Relaxed crystal structures

Mo15S19 (P63/m), relaxed in r2SCAN:
{"group": "P6_3/m", "cell": {"a": 9.248, "c": 19.111}, "sites": [["Mo", "6h", 0.161, 0.5053, 0.25], ["Mo", "12i", 0.0157, 0.1738, 0.0632], ["Mo", "12i", 0.1733, 0.6814, 0.1302], ["S", "4e", 0, 0, 0.1598], ["S", "4f", "1/3", "2/3", 0.0337], ["S", "6h", 0.0392, 0.6896, 0.25], ["S", "12i", 0.0158, 0.3793, 0.1434], ["S", "12i", 0.0264, 0.3147, 0.5468]]}

MoTe (P63/m), relaxed in r2SCAN:
{"group": "P6_3/m", "cell": {"a": 9.404, "c": 4.565}, "sites": [["Mo", "6h", 0.052, 0.1822, 0.25], ["Te", "6h", 0.3866, 0.2764, 0.25]]}
